Computed properties of CuZnTlSb2 (Pmmm)

CuZnTlSb2 was modelled from CuPbAlAs2 (Pmmm; itself a randomly generated crystal) by replacing Pb by Zn, then replacing As by Sb, then replacing Al by Tl.

How was it computed?
Structure relaxed by PBE in a DFT program. Relaxed separately: the machine-learned potential PET-MAD-S 1.6.

Computing times, on virtual CPUs of a shared Intel Xeon (Granite Rapids) server
Method | k-points | One run
PBE | 9×11×4 | 74 s on 1 CPU
r2SCAN | 9×11×4 | 93 s on 1 CPU
PET-MAD-S 1.6 | n/a | under 1 s on 1 CPU
One run is the wall time to compute the 5-atom cell from scratch, at fixed geometry with those k-points, plus any analysis of its bands, orbitals and charges, which differs between methods.

The cell's proportions changed by 49% as it relaxed. A machine-learned potential finds that this structure, once disturbed, distorts and gains at least 101 meV per atom. The density of states is a broadened average over interpolated bands, and can be 20% or more from the value at the Fermi level itself.

Where are the atoms?
Orthorhombic, Pmmm (No. 47), with a = 3.344 Å, b = 3.661 Å, c = 10.570 Å
Tl 1f (1/2, 1/2, 0)
Cu 1h (1/2, 1/2, 1/2)
Sb 2r (0, 1/2, 0.2889)
Zn 1c (0, 0, 1/2)

What is known of its stability?
At 0 K, PET-MAD-S 1.6 finds almost no stiffness against one strain. In PBE it is unstable against its elements.

What does the calculation predict?
Method | Formation energy (eV/atom) | Volume per atom (Å³) | Density of states at E_F (states/eV per atom)
PBE | 0.156 | 25.89 | 0.49
PET-MAD-S 1.6 | 0.141 | 25.22 | n/a

It has no band gap in PBE. With 11×14×5 k-points in place of 9×11×4, PBE gives a density of states at E_F of 0.45 states/eV per atom.